Relaxed structures from a DFT study of these cases:
- H2 adsorbed on amorphous SiO2 with 4.1 OH per nm², carrying the product of O-H* + Mo(NtBu)2(NMe2)2 → O-Mo(NtBu)2(NMe2)* + HNMe2
- the reaction Mo(NtBu)2(NMe2)* + H2 → MoH(NtBu)2* + HNMe2 on amorphous SiO2 with 4.1 OH per nm², carrying the product of O-H* + Mo(NtBu)2(NMe2)2 → O-Mo(NtBu)2(NMe2)* + HNMe2
- the reaction Mo(NtBu)2(NMe2)* + H2 → MoH(NtBu)(NHtBu)(NMe2)* on amorphous SiO2 with 4.1 OH per nm², carrying the product of O-H* + Mo(NtBu)2(NMe2)2 → O-Mo(NtBu)2(NMe2)* + HNMe2

They can include metastable forms and reference structures, such as a clean host or a free molecule. Learned potentials proposed many of the starting structures, and made any amorphous part.

A slab (C10H35MoN3O60Si29), relaxed in r2SCAN+rVV10 with the first 34 atoms held:
138
Lattice="12.0481 0 0 -0.1842 12.0409 0 0 0 30" pbc="T T F"
H 6.495 8.504 6
H 1.397 2.37 6.221
H 5.891 4.253 6.189
H 11.44 11.547 6.236
O 0.269 11.59 6.618
O 0.771 2.226 6.933
O 8.161 3.645 7.092
H 10.634 4.226 7.212
Si 6.606 3.958 7.436
Si 6.571 8.685 7.449
Si 0.771 0.764 7.654
O 7.192 10.182 7.744
H 2.94 4.14 7.884
Si 9.444 3.98 8.027
O 5.941 2.668 8.148
O 7.549 7.546 8.092
O 5.076 8.57 8.086
O 2.237 0.405 8.21
O 6.488 5.182 8.481
O 9.145 0.083 8.704
O 11.695 0.874 8.784
O 9.067 5.368 8.81
O 3.884 10.753 8.875
O 9.703 2.679 8.951
Si 7.654 6.183 8.968
Si 7.948 10.878 9
Si 3.326 0.06 9.346
Si 10.2 1.178 9.301
Si 4.285 9.267 9.312
O 8.806 9.659 9.647
O 2.968 8.441 9.835
O 6.863 11.426 10.101
O 5.329 9.28 10.562
O 2.308 11.819 10.685
Si 3.023 4.297 9.328
O 3.04 5.894 9.444
O 4.473 1.162 9.66
Si 5.368 2.511 9.671
O 4.387 3.743 9.991
O 1.81 3.608 10.155
O 7.315 6.417 10.534
Si 2.862 7.015 10.562
O 6.527 2.612 10.817
O 10.345 1.094 10.902
Si 9.194 9.47 11.216
O 1.416 6.772 11.251
O 11.725 3.276 11.53
O 10.677 9.995 11.51
O 4.139 7.027 11.575
Si 1.291 3.312 11.663
O 8.999 7.954 11.709
Si 7.105 11.489 11.706
O 9.037 3.182 11.769
Si 10.449 2.366 11.91
Si 4.963 8.399 11.911
Si 7.61 2.431 12.015
Si 7.653 7.081 11.961
Si 2 0.277 12.137
O 7.965 0.857 12.051
O 8.168 10.352 12.103
O 1.943 1.913 12.203
O 0.322 11.788 12.376
O 6.409 7.998 12.491
O 1.673 4.57 12.649
Si 1.163 6.124 12.72
O 5.859 11.329 12.728
Si 11.411 10.582 12.824
O 3.977 9.249 12.861
O 7.927 6.045 13.165
O 11.686 6.189 13.274
O 2.75 11.602 13.258
O 10.721 1.847 13.404
O 0.217 9.328 13.385
O 7.143 2.76 13.53
O 1.952 7.171 13.696
O 10.342 11.235 13.876
Si 3.361 10.266 13.959
Si 1.158 8.441 14.367
Si 5.948 11.281 14.378
Si 10.337 0.711 14.49
H 8.01 10.41 14.52
Si 8.238 6.464 14.718
O 9.698 7.195 14.723
H 2.545 2.917 14.84
Si 11.184 6.574 14.793
O 8.785 0.984 14.861
Si 7.403 1.86 14.885
O 2.282 9.475 14.889
O 7.12 10.257 14.862
O 4.559 10.698 14.94
O 6.251 0.728 14.963
H 1.793 1.324 15.032
H 7.013 8.322 15.134
H 3.506 1.546 15.427
O 7.109 7.389 15.38
O 0.141 7.72 15.414
C 2.521 2.017 15.456
O 8.358 5.117 15.632
O 11.149 5.231 15.679
O 11.311 0.795 15.765
H 9.289 4.874 15.785
H 11.731 1.636 16.047
H 7.535 3.72 16.056
O 7.284 2.782 16.189
C 2.143 2.361 16.898
N 0.813 2.96 16.882
H 3.213 4.241 16.883
H 1.334 0.391 17.334
Mo 11.833 4.339 17.287
H 2.34 7.361 17.328
H 4.155 2.869 17.488
C 3.165 3.331 17.484
H 3.046 0.592 17.745
C 2.071 1.084 17.743
H 10.579 1.594 18.048
H 8.889 2.1 18.221
N 10.277 3.666 18.226
N 0.623 5.529 18.228
H 0.049 8.118 18.152
H 3.259 6.165 18.257
C 2.555 6.994 18.332
C 9.916 2.295 18.548
H 2.896 3.604 18.506
H 8.382 4.465 18.636
H 9.69 5.653 18.626
H 1.796 1.323 18.772
C 9.43 4.632 18.911
H 3.024 7.799 18.901
C 1.263 6.548 19.023
C 0.296 7.732 19.142
H 9.972 2.132 19.632
H 11.424 7.425 19.641
H 0.756 8.533 19.724
H 9.524 4.536 20
H 2.242 5.114 20.323
C 1.566 5.965 20.406
H 0.646 5.633 20.889
H 2.037 6.724 21.033

A slab (C10H37MoN3O60Si29), relaxed in r2SCAN+rVV10 with the first 34 atoms held:
140
Lattice="12.0481 0 0 -0.1842 12.0409 0 0 0 30" pbc="T T F"
H 6.495 8.504 6
H 1.397 2.37 6.221
H 5.891 4.253 6.189
H 11.44 11.547 6.236
O 0.269 11.59 6.618
O 0.771 2.226 6.933
O 8.161 3.645 7.092
H 10.634 4.226 7.212
Si 6.606 3.958 7.436
Si 6.571 8.685 7.449
Si 0.771 0.764 7.654
O 7.192 10.182 7.744
H 2.94 4.14 7.884
Si 9.444 3.98 8.027
O 5.941 2.668 8.148
O 7.549 7.546 8.092
O 5.076 8.57 8.086
O 2.237 0.405 8.21
O 6.488 5.182 8.481
O 9.145 0.083 8.704
O 11.695 0.874 8.784
O 9.067 5.368 8.81
O 3.884 10.753 8.875
O 9.703 2.679 8.951
Si 7.654 6.183 8.968
Si 7.948 10.878 9
Si 3.326 0.06 9.346
Si 10.2 1.178 9.301
Si 4.285 9.267 9.312
O 8.806 9.659 9.647
O 2.968 8.441 9.835
O 6.863 11.426 10.101
O 5.329 9.28 10.562
O 2.308 11.819 10.685
Si 3.02 4.293 9.327
O 3.031 5.89 9.446
O 4.472 1.162 9.66
Si 5.367 2.512 9.67
O 4.385 3.743 9.991
O 1.808 3.593 10.148
O 7.317 6.418 10.535
Si 2.861 7.015 10.56
O 6.526 2.617 10.815
O 10.345 1.094 10.903
O 1.413 6.78 11.249
Si 9.193 9.47 11.217
O 11.723 3.275 11.532
O 10.675 9.998 11.507
O 4.139 7.024 11.572
Si 1.289 3.31 11.658
O 8.998 7.956 11.713
Si 7.105 11.489 11.706
O 9.035 3.181 11.776
Si 10.446 2.366 11.912
Si 4.962 8.397 11.909
O 7.963 0.858 12.043
Si 7.606 2.431 12.015
Si 7.654 7.079 11.964
Si 2.003 0.277 12.139
O 8.168 10.353 12.103
O 1.94 1.913 12.214
O 0.327 11.785 12.378
O 6.406 7.994 12.494
O 1.678 4.572 12.633
Si 1.167 6.123 12.714
O 5.861 11.327 12.73
Si 11.413 10.58 12.822
O 3.97 9.25 12.851
O 7.932 6.04 13.166
O 11.691 6.181 13.271
O 2.758 11.612 13.263
O 10.722 1.844 13.406
O 0.219 9.323 13.375
O 7.128 2.754 13.529
O 1.957 7.168 13.693
O 10.35 11.233 13.88
Si 3.362 10.266 13.955
Si 1.16 8.44 14.358
Si 5.949 11.275 14.381
Si 10.324 0.71 14.489
H 8.014 10.418 14.534
H 2.575 2.893 14.574
Si 8.252 6.443 14.722
O 9.711 7.172 14.732
O 8.761 0.956 14.828
Si 11.2 6.559 14.795
Si 7.392 1.848 14.88
O 2.28 9.478 14.882
O 7.123 10.255 14.866
O 4.564 10.677 14.939
O 6.232 0.724 14.967
H 7.02 8.295 15.142
H 4.101 2.687 15.45
O 7.123 7.364 15.391
O 0.147 7.718 15.406
H 1.805 0.66 15.484
C 3.084 3.079 15.519
O 8.386 5.089 15.625
H 3.134 4.159 15.68
O 11.192 5.218 15.684
O 11.247 0.827 15.795
H 9.317 4.87 15.805
H 11.796 1.615 15.99
H 7.557 3.699 16.063
O 7.293 2.764 16.189
H 3.299 0.484 16.415
C 2.285 0.887 16.436
C 2.344 2.398 16.674
N 0.977 2.923 16.724
H 2.652 7.1 16.783
H 1.723 0.388 17.228
Mo -0.008 4.314 17.211
H 3.602 5.9 17.67
C 2.978 6.789 17.776
H 0.565 8.122 17.862
H 10.724 1.621 18.041
H 4.08 2.294 17.952
C 3.06 2.68 17.995
N 0.945 5.496 18.044
H 3.101 3.753 18.178
H 3.586 7.588 18.205
H 9.087 2.224 18.335
N 10.573 3.699 18.322
C 10.142 2.341 18.609
C 1.766 6.507 18.671
H 2.537 2.204 18.826
C 0.922 7.776 18.831
H 10.16 5.697 18.859
H 8.784 4.589 18.957
C 9.863 4.682 19.127
H 1.524 8.566 19.287
H 0.062 7.582 19.475
H 10.246 2.128 19.68
H 2.79 5.078 19.953
C 2.213 5.999 20.044
H 10.059 4.528 20.195
H 0.481 3.208 20.367
H 2.837 6.753 20.527
H 1.348 5.804 20.679
H 0.442 2.907 21.046

A slab (C10H35MoN3O60Si29), relaxed in r2SCAN+rVV10 with the first 34 atoms held:
138
Lattice="12.0481 0 0 -0.1842 12.0409 0 0 0 30" pbc="T T F"
H 6.495 8.504 6
H 1.397 2.37 6.221
H 5.891 4.253 6.189
H 11.44 11.547 6.236
O 0.269 11.59 6.618
O 0.771 2.226 6.933
O 8.161 3.645 7.092
H 10.634 4.226 7.212
Si 6.606 3.958 7.436
Si 6.571 8.685 7.449
Si 0.771 0.764 7.654
O 7.192 10.182 7.744
H 2.94 4.14 7.884
Si 9.444 3.98 8.027
O 5.941 2.668 8.148
O 7.549 7.546 8.092
O 5.076 8.57 8.086
O 2.237 0.405 8.21
O 6.488 5.182 8.481
O 9.145 0.083 8.704
O 11.695 0.874 8.784
O 9.067 5.368 8.81
O 3.884 10.753 8.875
O 9.703 2.679 8.951
Si 7.654 6.183 8.968
Si 7.948 10.878 9
Si 3.326 0.06 9.346
Si 10.2 1.178 9.301
Si 4.285 9.267 9.312
O 8.806 9.659 9.647
O 2.968 8.441 9.835
O 6.863 11.426 10.101
O 5.329 9.28 10.562
O 2.308 11.819 10.685
Si 3.023 4.297 9.327
O 3.042 5.895 9.444
O 4.473 1.161 9.66
Si 5.368 2.511 9.671
O 4.387 3.742 9.991
O 1.809 3.611 10.155
O 7.316 6.418 10.534
Si 2.864 7.015 10.561
O 6.526 2.613 10.817
O 10.345 1.094 10.903
Si 9.193 9.471 11.216
O 1.417 6.772 11.251
O 11.724 3.276 11.53
O 10.676 9.998 11.509
O 4.14 7.027 11.575
Si 1.29 3.313 11.663
O 9 7.955 11.709
Si 7.105 11.489 11.706
O 9.037 3.181 11.77
Si 10.449 2.366 11.911
Si 4.964 8.399 11.911
Si 7.61 2.431 12.015
Si 7.654 7.08 11.961
Si 2 0.279 12.136
O 7.965 0.857 12.05
O 8.168 10.352 12.103
O 1.945 1.914 12.201
O 0.322 11.792 12.375
O 6.41 7.998 12.492
O 1.671 4.571 12.65
Si 1.163 6.125 12.719
O 5.859 11.33 12.729
Si 11.413 10.584 12.822
O 3.978 9.249 12.862
O 7.928 6.044 13.165
O 11.685 6.194 13.27
O 2.751 11.602 13.256
O 10.722 1.846 13.405
O 0.222 9.33 13.377
O 7.142 2.759 13.532
O 1.952 7.17 13.697
O 10.347 11.234 13.879
Si 3.362 10.267 13.958
Si 1.158 8.443 14.363
Si 5.948 11.281 14.379
Si 10.337 0.711 14.491
H 8.008 10.407 14.521
Si 8.239 6.46 14.718
O 9.696 7.195 14.722
H 2.544 2.879 14.809
Si 11.184 6.578 14.79
O 8.783 0.979 14.857
Si 7.404 1.858 14.886
O 2.282 9.476 14.888
O 7.118 10.255 14.863
O 4.558 10.699 14.941
O 6.25 0.728 14.965
H 1.78 1.295 15.032
H 7.007 8.312 15.135
H 3.499 1.509 15.406
C 2.518 1.988 15.438
O 7.107 7.38 15.382
O 0.138 7.727 15.41
O 8.367 5.112 15.63
O 11.155 5.236 15.676
O 11.305 0.802 15.771
H 9.299 4.875 15.784
H 11.733 1.64 16.045
H 7.544 3.716 16.058
O 7.291 2.779 16.191
H 3.246 4.225 16.822
C 2.159 2.357 16.879
N 0.834 2.965 16.869
H 2.346 7.408 17.211
Mo 11.873 4.357 17.278
H 1.336 0.402 17.355
H 4.183 2.854 17.435
C 3.198 3.325 17.437
H 3.055 0.591 17.74
C 2.085 1.093 17.744
H 10.613 1.631 18.082
H 3.32 6.212 18.083
H 0.09 8.135 18.147
N 0.693 5.552 18.186
C 2.615 7.034 18.2
H 8.93 2.152 18.263
N 10.332 3.706 18.256
H 2.945 3.616 18.458
C 9.96 2.339 18.584
H 8.45 4.524 18.684
H 9.769 5.7 18.651
H 1.826 1.351 18.773
H 3.106 7.839 18.75
C 9.502 4.684 18.945
C 1.362 6.575 18.952
C 0.392 7.75 19.122
H 10.02 2.178 19.668
H 11.549 7.434 19.668
H 0.874 8.555 19.681
H 9.609 4.594 20.033
H 2.423 5.152 20.2
C 1.738 5.993 20.317
H 0.848 5.646 20.843
H 2.228 6.757 20.923

A slab (C10H35MoN3O60Si29), relaxed in r2SCAN+rVV10 with the first 34 atoms held:
138
Lattice="12.0481 0 0 -0.1842 12.0409 0 0 0 30" pbc="T T F"
H 6.495 8.504 6
H 1.397 2.37 6.221
H 5.891 4.253 6.189
H 11.44 11.547 6.236
O 0.269 11.59 6.618
O 0.771 2.226 6.933
O 8.161 3.645 7.092
H 10.634 4.226 7.212
Si 6.606 3.958 7.436
Si 6.571 8.685 7.449
Si 0.771 0.764 7.654
O 7.192 10.182 7.744
H 2.94 4.14 7.884
Si 9.444 3.98 8.027
O 5.941 2.668 8.148
O 7.549 7.546 8.092
O 5.076 8.57 8.086
O 2.237 0.405 8.21
O 6.488 5.182 8.481
O 9.145 0.083 8.704
O 11.695 0.874 8.784
O 9.067 5.368 8.81
O 3.884 10.753 8.875
O 9.703 2.679 8.951
Si 7.654 6.183 8.968
Si 7.948 10.878 9
Si 3.326 0.06 9.346
Si 10.2 1.178 9.301
Si 4.285 9.267 9.312
O 8.806 9.659 9.647
O 2.968 8.441 9.835
O 6.863 11.426 10.101
O 5.329 9.28 10.562
O 2.308 11.819 10.685
Si 3.021 4.292 9.328
O 3.033 5.89 9.445
O 4.472 1.162 9.66
Si 5.368 2.512 9.671
O 4.386 3.743 9.991
O 1.81 3.594 10.152
O 7.315 6.418 10.534
Si 2.862 7.014 10.559
O 6.526 2.615 10.816
O 10.344 1.093 10.903
O 1.414 6.779 11.247
Si 9.193 9.469 11.216
O 11.722 3.272 11.531
O 10.677 9.993 11.505
O 4.14 7.024 11.571
Si 1.288 3.308 11.661
O 8.998 7.954 11.712
Si 7.104 11.487 11.706
O 9.035 3.179 11.777
Si 10.446 2.363 11.913
Si 4.962 8.397 11.909
O 7.962 0.856 12.047
Si 7.606 2.429 12.017
Si 7.653 7.078 11.963
Si 2.002 0.276 12.139
O 8.169 10.351 12.103
O 1.94 1.912 12.218
O 0.325 11.784 12.375
O 6.407 7.994 12.494
O 1.673 4.572 12.636
Si 1.163 6.124 12.712
O 5.859 11.324 12.729
Si 11.412 10.578 12.82
O 3.968 9.248 12.851
O 7.929 6.038 13.163
O 11.685 6.19 13.26
O 2.755 11.607 13.263
O 10.721 1.842 13.407
O 0.218 9.323 13.377
O 7.131 2.752 13.532
O 1.954 7.166 13.692
O 10.345 11.23 13.874
Si 3.36 10.263 13.956
Si 1.157 8.437 14.36
Si 5.948 11.271 14.38
Si 10.326 0.705 14.488
H 8.012 10.41 14.535
H 2.613 2.987 14.62
Si 8.246 6.439 14.719
O 9.702 7.175 14.727
O 8.765 0.957 14.835
Si 11.192 6.562 14.785
Si 7.394 1.846 14.883
O 2.279 9.473 14.885
O 7.12 10.251 14.867
O 4.562 10.677 14.938
O 6.235 0.72 14.965
H 7.009 8.285 15.144
O 7.114 7.354 15.392
O 0.14 7.715 15.405
H 1.859 0.718 15.453
H 4.121 2.787 15.53
C 3.095 3.157 15.583
O 8.381 5.086 15.622
O 11.176 5.211 15.66
O 11.26 0.81 15.787
H 3.12 4.233 15.773
H 9.314 4.854 15.778
H 11.8 1.603 15.989
H 7.553 3.696 16.064
O 7.291 2.761 16.192
H 3.339 0.544 16.407
C 2.317 0.926 16.421
C 2.338 2.432 16.699
N 0.959 2.925 16.722
H 2.577 7.203 16.992
H 1.751 0.394 17.187
Mo -0.062 4.292 17.196
H 3.498 5.972 17.868
H 4.035 2.323 18.029
C 3.009 2.695 18.047
C 2.85 6.842 17.984
H 0.394 8.092 17.956
H 10.768 1.552 18.085
N 0.849 5.477 18.073
N 10.495 3.629 18.242
H 3.03 3.765 18.254
H 9.098 2.076 18.351
H 3.412 7.627 18.493
C 10.145 2.269 18.613
H 9.944 5.63 18.619
H 8.632 4.451 18.738
C 1.593 6.487 18.785
H 2.465 2.196 18.852
C 9.695 4.619 18.947
C 0.698 7.723 18.936
H 11.853 7.479 19.514
H 1.242 8.515 19.456
H 10.262 2.126 19.694
H 9.852 4.556 20.031
H 2.591 5.047 20.073
C 1.967 5.936 20.165
H 1.068 5.672 20.724
H 2.519 6.692 20.727

A slab (C8H30MoN2O60Si29), relaxed in r2SCAN+rVV10 with the first 34 atoms held:
130
Lattice="12.0481 0 0 -0.1842 12.0409 0 0 0 30" pbc="T T F"
H 6.495 8.504 6
H 1.397 2.37 6.221
H 5.891 4.253 6.189
H 11.44 11.547 6.236
O 0.269 11.59 6.618
O 0.771 2.226 6.933
O 8.161 3.645 7.092
H 10.634 4.226 7.212
Si 6.606 3.958 7.436
Si 6.571 8.685 7.449
Si 0.771 0.764 7.654
O 7.192 10.182 7.744
H 2.94 4.14 7.884
Si 9.444 3.98 8.027
O 5.941 2.668 8.148
O 7.549 7.546 8.092
O 5.076 8.57 8.086
O 2.237 0.405 8.21
O 6.488 5.182 8.481
O 9.145 0.083 8.704
O 11.695 0.874 8.784
O 9.067 5.368 8.81
O 3.884 10.753 8.875
O 9.703 2.679 8.951
Si 7.654 6.183 8.968
Si 7.948 10.878 9
Si 3.326 0.06 9.346
Si 10.2 1.178 9.301
Si 4.285 9.267 9.312
O 8.806 9.659 9.647
O 2.968 8.441 9.835
O 6.863 11.426 10.101
O 5.329 9.28 10.562
O 2.308 11.819 10.685
Si 3.016 4.297 9.326
O 3.02 5.894 9.452
O 4.47 1.164 9.66
Si 5.365 2.515 9.669
O 4.381 3.745 9.989
O 1.801 3.601 10.144
O 7.322 6.422 10.535
Si 2.853 7.018 10.567
O 6.524 2.621 10.811
O 10.347 1.1 10.904
Si 9.194 9.477 11.218
O 1.407 6.783 11.266
O 11.719 3.288 11.53
O 10.671 10.02 11.515
O 4.136 7.024 11.574
Si 1.286 3.317 11.654
O 9.004 7.962 11.716
Si 7.104 11.489 11.706
O 9.03 3.183 11.779
Si 10.445 2.373 11.912
Si 4.963 8.396 11.908
O 7.959 0.86 12.04
Si 7.601 2.432 12.014
Si 7.66 7.082 11.965
Si 2.007 0.283 12.137
O 8.169 10.356 12.105
O 1.938 1.918 12.198
O 0.333 11.795 12.385
O 6.407 7.989 12.494
O 1.684 4.572 12.636
Si 1.169 6.122 12.733
O 5.861 11.316 12.729
O 3.966 9.251 12.845
Si 11.41 10.598 12.831
O 7.949 6.04 13.16
O 11.705 6.152 13.327
O 2.772 11.624 13.258
O 10.73 1.858 13.406
O 0.214 9.331 13.368
O 7.111 2.753 13.524
O 1.955 7.179 13.703
Si 3.368 10.273 13.948
O 10.364 11.258 13.902
H 2.693 2.648 14.388
Si 1.158 8.459 14.357
Si 5.959 11.259 14.378
Si 10.323 0.739 14.502
H 8.031 10.423 14.568
Si 8.262 6.416 14.722
O 8.756 0.977 14.82
Si 11.22 6.569 14.844
O 9.72 7.143 14.767
Si 7.376 1.852 14.879
O 2.279 9.496 14.875
O 7.131 10.24 14.865
O 4.574 10.662 14.935
O 6.235 0.708 14.958
H 4.241 2.267 15.161
H 7.027 8.261 15.151
C 3.301 2.81 15.276
H 3.519 3.877 15.357
O 7.125 7.327 15.392
O 0.149 7.756 15.417
H 1.744 0.578 15.503
O 8.397 5.043 15.593
O 11.217 0.892 15.826
O 11.271 5.267 15.807
H 9.31 4.863 15.866
H 11.818 1.639 15.976
H 7.521 3.684 16.085
H 3.264 6.86 16.146
O 7.231 2.757 16.187
H 3.244 0.27 16.393
C 2.295 0.809 16.415
C 2.574 2.31 16.527
N 1.3 3.015 16.62
H 4.182 5.598 16.982
Mo 0.464 4.482 17.11
C 3.697 6.567 17.104
H 1.711 0.457 17.267
H 4.46 7.298 17.374
H 1.545 8.258 17.469
H 4.37 2.045 17.693
C 3.422 2.58 17.769
N 1.574 5.61 17.779
H 3.637 3.644 17.851
C 2.623 6.516 18.196
C 1.996 7.901 18.393
H 11.834 3.927 18.573
H 2.898 2.259 18.671
H 2.767 8.609 18.704
H 1.225 7.863 19.163
H 3.663 5.037 19.411
C 3.208 6.019 19.521
H 3.972 6.72 19.862
H 2.427 5.958 20.28

A slab (C10H37MoN3O60Si29), relaxed in r2SCAN+rVV10 with the first 34 atoms held:
140
Lattice="12.0481 0 0 -0.1842 12.0409 0 0 0 30" pbc="T T F"
H 6.495 8.504 6
H 1.397 2.37 6.221
H 5.891 4.253 6.189
H 11.44 11.547 6.236
O 0.269 11.59 6.618
O 0.771 2.226 6.933
O 8.161 3.645 7.092
H 10.634 4.226 7.212
Si 6.606 3.958 7.436
Si 6.571 8.685 7.449
Si 0.771 0.764 7.654
O 7.192 10.182 7.744
H 2.94 4.14 7.884
Si 9.444 3.98 8.027
O 5.941 2.668 8.148
O 7.549 7.546 8.092
O 5.076 8.57 8.086
O 2.237 0.405 8.21
O 6.488 5.182 8.481
O 9.145 0.083 8.704
O 11.695 0.874 8.784
O 9.067 5.368 8.81
O 3.884 10.753 8.875
O 9.703 2.679 8.951
Si 7.654 6.183 8.968
Si 7.948 10.878 9
Si 3.326 0.06 9.346
Si 10.2 1.178 9.301
Si 4.285 9.267 9.312
O 8.806 9.659 9.647
O 2.968 8.441 9.835
O 6.863 11.426 10.101
O 5.329 9.28 10.562
O 2.308 11.819 10.685
Si 3.022 4.298 9.327
O 3.039 5.895 9.445
O 4.473 1.162 9.66
Si 5.368 2.512 9.671
O 4.385 3.743 9.991
O 1.807 3.611 10.153
O 7.314 6.418 10.534
Si 2.863 7.015 10.563
O 6.526 2.616 10.817
O 10.346 1.096 10.903
Si 9.192 9.47 11.217
O 1.418 6.774 11.256
O 11.725 3.278 11.534
O 10.673 9.999 11.511
O 4.14 7.028 11.575
Si 1.292 3.313 11.662
O 8.998 7.954 11.709
Si 7.104 11.49 11.707
O 9.038 3.183 11.772
Si 10.449 2.367 11.911
Si 4.964 8.4 11.911
O 7.966 0.858 12.046
Si 7.61 2.432 12.015
Si 7.652 7.08 11.961
Si 2.001 0.279 12.136
O 8.166 10.352 12.104
O 1.947 1.914 12.198
O 0.322 11.793 12.373
O 6.41 7.999 12.492
O 1.679 4.569 12.648
Si 1.168 6.122 12.724
O 5.86 11.333 12.732
Si 11.415 10.584 12.822
O 3.978 9.249 12.863
O 7.919 6.039 13.163
O 11.691 6.183 13.278
O 2.751 11.602 13.255
O 10.722 1.846 13.405
O 0.229 9.33 13.369
O 7.142 2.757 13.532
O 1.954 7.169 13.704
O 10.356 11.234 13.886
Si 3.362 10.268 13.959
Si 1.159 8.445 14.362
Si 5.947 11.283 14.383
Si 10.337 0.712 14.492
H 8.008 10.413 14.535
Si 8.24 6.459 14.714
O 9.696 7.194 14.702
O 8.779 0.969 14.848
H 2.547 2.885 14.775
Si 11.183 6.58 14.792
Si 7.405 1.857 14.886
O 2.282 9.478 14.889
O 7.115 10.256 14.868
O 4.556 10.7 14.943
O 6.247 0.73 14.969
H 1.755 1.315 14.996
H 7.006 8.312 15.127
H 3.483 1.493 15.35
C 2.511 1.99 15.398
O 7.112 7.383 15.382
O 0.133 7.735 15.407
O 8.372 5.116 15.633
O 11.152 5.25 15.697
O 11.295 0.817 15.779
H 9.305 4.897 15.808
H 11.728 1.657 16.04
H 7.558 3.715 16.061
O 7.306 2.777 16.192
C 2.177 2.355 16.844
H 3.297 4.203 16.778
N 0.863 2.986 16.855
H 2.472 7.331 17.06
H 1.336 0.406 17.315
Mo 11.926 4.388 17.285
H 4.217 2.816 17.381
C 3.24 3.303 17.393
H 8.946 8.048 17.534
H 3.061 0.575 17.686
C 2.096 1.087 17.702
H 9.648 8.18 17.745
H 3.455 6.18 17.979
H 10.698 1.665 18.122
C 2.755 7.01 18.064
H 0.28 8.194 18.051
N 0.786 5.585 18.15
N 10.433 3.74 18.336
H 9.027 2.189 18.387
H 3.002 3.597 18.417
H 3.261 7.842 18.558
H 1.849 1.339 18.735
C 10.072 2.37 18.663
H 9.913 5.73 18.801
H 8.581 4.57 18.867
C 1.512 6.608 18.864
C 0.584 7.818 19.029
C 9.646 4.711 19.083
H 11.74 7.541 19.594
H 1.101 8.616 19.565
H 10.179 2.195 19.741
H 2.564 5.188 20.124
H 9.8 4.593 20.163
C 1.911 6.054 20.235
H 1.026 5.753 20.797
H 2.443 6.82 20.803

A slab (C10H37MoN3O60Si29), relaxed in r2SCAN+rVV10 with the first 34 atoms held:
140
Lattice="12.0481 0 0 -0.1842 12.0409 0 0 0 30" pbc="T T F"
H 6.495 8.504 6
H 1.397 2.37 6.221
H 5.891 4.253 6.189
H 11.44 11.547 6.236
O 0.269 11.59 6.618
O 0.771 2.226 6.933
O 8.161 3.645 7.092
H 10.634 4.226 7.212
Si 6.606 3.958 7.436
Si 6.571 8.685 7.449
Si 0.771 0.764 7.654
O 7.192 10.182 7.744
H 2.94 4.14 7.884
Si 9.444 3.98 8.027
O 5.941 2.668 8.148
O 7.549 7.546 8.092
O 5.076 8.57 8.086
O 2.237 0.405 8.21
O 6.488 5.182 8.481
O 9.145 0.083 8.704
O 11.695 0.874 8.784
O 9.067 5.368 8.81
O 3.884 10.753 8.875
O 9.703 2.679 8.951
Si 7.654 6.183 8.968
Si 7.948 10.878 9
Si 3.326 0.06 9.346
Si 10.2 1.178 9.301
Si 4.285 9.267 9.312
O 8.806 9.659 9.647
O 2.968 8.441 9.835
O 6.863 11.426 10.101
O 5.329 9.28 10.562
O 2.308 11.819 10.685
Si 3.023 4.297 9.328
O 3.039 5.894 9.445
O 4.473 1.162 9.66
Si 5.368 2.511 9.671
O 4.387 3.743 9.991
O 1.809 3.608 10.154
O 7.316 6.417 10.535
Si 2.862 7.015 10.562
O 6.527 2.613 10.816
O 10.346 1.095 10.903
Si 9.193 9.47 11.216
O 1.415 6.773 11.252
O 11.725 3.277 11.531
O 10.676 9.997 11.509
O 4.139 7.027 11.575
Si 1.291 3.312 11.663
O 9 7.955 11.71
Si 7.105 11.49 11.706
O 9.037 3.182 11.769
Si 10.449 2.367 11.91
Si 4.964 8.399 11.911
Si 7.61 2.431 12.014
Si 7.654 7.08 11.962
Si 2 0.278 12.137
O 7.966 0.857 12.05
O 8.167 10.352 12.103
O 1.944 1.913 12.202
O 0.323 11.789 12.376
O 6.41 7.997 12.491
O 1.675 4.57 12.648
Si 1.164 6.123 12.721
O 5.859 11.33 12.728
Si 11.411 10.583 12.823
O 3.978 9.25 12.861
O 7.929 6.044 13.166
O 11.688 6.186 13.277
O 2.751 11.603 13.258
O 10.721 1.848 13.404
O 0.218 9.328 13.382
O 7.142 2.76 13.53
O 1.953 7.171 13.697
O 10.344 11.235 13.877
Si 3.362 10.267 13.958
Si 1.158 8.442 14.365
Si 5.948 11.282 14.378
Si 10.336 0.712 14.49
H 8.01 10.411 14.521
Si 8.241 6.462 14.719
O 9.7 7.192 14.724
H 2.547 2.943 14.837
Si 11.187 6.572 14.796
O 8.784 0.983 14.859
Si 7.402 1.86 14.884
O 2.282 9.477 14.888
O 7.12 10.258 14.862
O 4.559 10.698 14.94
O 6.25 0.729 14.963
H 1.782 1.353 15.002
H 7.013 8.319 15.134
H 3.498 1.553 15.394
C 2.517 2.032 15.437
O 7.112 7.387 15.382
O 0.142 7.722 15.413
O 8.363 5.114 15.633
O 11.155 5.233 15.687
O 11.308 0.799 15.766
H 9.294 4.878 15.795
H 11.73 1.638 16.049
H 7.538 3.72 16.057
O 7.285 2.782 16.188
C 2.148 2.351 16.886
N 0.822 2.959 16.884
H 3.234 4.22 16.899
H 2.355 7.323 17.184
H 1.328 0.378 17.29
Mo 11.857 4.349 17.293
H 4.165 2.832 17.482
C 3.18 3.302 17.486
H 3.043 0.561 17.694
C 2.071 1.059 17.708
H 10.577 1.619 18.044
H 3.313 6.176 18.135
H 0.101 8.137 18.082
H 8.893 2.153 18.197
N 0.666 5.545 18.21
C 2.607 7.004 18.196
N 10.308 3.694 18.257
C 9.918 2.323 18.546
H 2.914 3.562 18.512
H 1.803 1.28 18.742
H 8.434 4.512 18.716
H 9.759 5.681 18.703
H 3.09 7.836 18.711
C 9.488 4.66 18.974
C 1.341 6.585 18.95
C 0.384 7.777 19.072
H 9.952 2.139 19.627
H 11.53 7.488 19.614
H 0.869 8.59 19.615
H 9.602 4.541 20.059
H 0.293 3.089 20.332
H 2.358 5.181 20.256
C 1.699 6.046 20.337
H 0.799 5.747 20.876
H 2.211 6.82 20.913
H 0.305 2.71 20.972
